Relaxed structures from a DFT study of one Re atom on free-standing monolayer 1H-MoSe2 with one Mo vacancy

They can include metastable forms and reference structures, such as a clean host or a free molecule. Learned potentials proposed many of the starting structures, and made any amorphous part.

A slab (Mo26ReSe54, net moment 3 μB), relaxed in r2SCAN+rVV10:
81
Lattice="14.8664 8.5831 0 -14.8664 8.5831 0 0 0 17" pbc="T T F"
Se -3.315 1.913 6.837
Se 3.312 1.912 6.837
Se -8.261 4.769 6.845
Se -4.958 4.772 6.844
Se -1.654 4.769 6.841
Se 1.651 4.767 6.842
Se 4.956 4.771 6.844
Se 8.259 4.769 6.845
Se -9.911 7.63 6.841
Se -6.608 7.63 6.843
Se -3.305 7.629 6.843
Se -0.001 7.628 6.845
Se 3.302 7.628 6.842
Se 6.606 7.63 6.842
Se 9.909 7.63 6.841
Se -8.256 10.49 6.844
Se -4.955 10.491 6.843
Se -1.655 10.487 6.843
Se 1.653 10.487 6.843
Se 4.954 10.49 6.843
Se 8.254 10.49 6.844
Se -0.001 13.341 6.838
Se -3.303 13.352 6.842
Se 3.303 13.35 6.841
Se -0.003 1.893 6.867
Se -13.226 7.635 6.865
Se 13.225 7.638 6.867
Mo -4.961 2.863 8.5
Mo -1.674 2.867 8.5
Mo 1.669 2.864 8.5
Mo 4.958 2.863 8.5
Mo -9.915 5.723 8.5
Mo -6.609 5.724 8.5
Mo -3.302 5.723 8.5
Mo -0.002 5.718 8.5
Mo 3.3 5.722 8.5
Mo 6.607 5.723 8.5
Mo 9.913 5.724 8.5
Re -14.864 8.58 8.5
Mo -11.55 8.596 8.5
Mo -8.261 8.581 8.5
Mo -4.956 8.583 8.5
Mo -1.654 8.582 8.5
Mo 1.652 8.581 8.5
Mo 4.954 8.582 8.5
Mo 8.258 8.58 8.5
Mo 11.546 8.598 8.5
Mo -6.606 11.444 8.5
Mo -3.305 11.446 8.5
Mo -0.001 11.44 8.5
Mo 3.304 11.446 8.5
Mo 6.604 11.444 8.5
Mo -1.647 14.288 8.5
Mo 1.647 14.286 8.5
Se -0.003 1.893 10.133
Se -13.226 7.635 10.134
Se 13.225 7.638 10.133
Se -3.315 1.913 10.163
Se 3.312 1.911 10.162
Se -8.261 4.769 10.155
Se -4.958 4.772 10.156
Se -1.654 4.769 10.159
Se 1.651 4.767 10.158
Se 4.956 4.771 10.156
Se 8.259 4.769 10.155
Se -9.911 7.629 10.158
Se -6.608 7.63 10.157
Se -3.305 7.629 10.157
Se -0.001 7.628 10.155
Se 3.302 7.628 10.157
Se 6.606 7.63 10.157
Se 9.909 7.63 10.159
Se -8.256 10.49 10.156
Se -4.955 10.491 10.157
Se -1.655 10.487 10.156
Se 1.653 10.487 10.156
Se 4.953 10.49 10.157
Se 8.254 10.49 10.156
Se -0.001 13.341 10.162
Se -3.303 13.352 10.158
Se 3.303 13.35 10.159
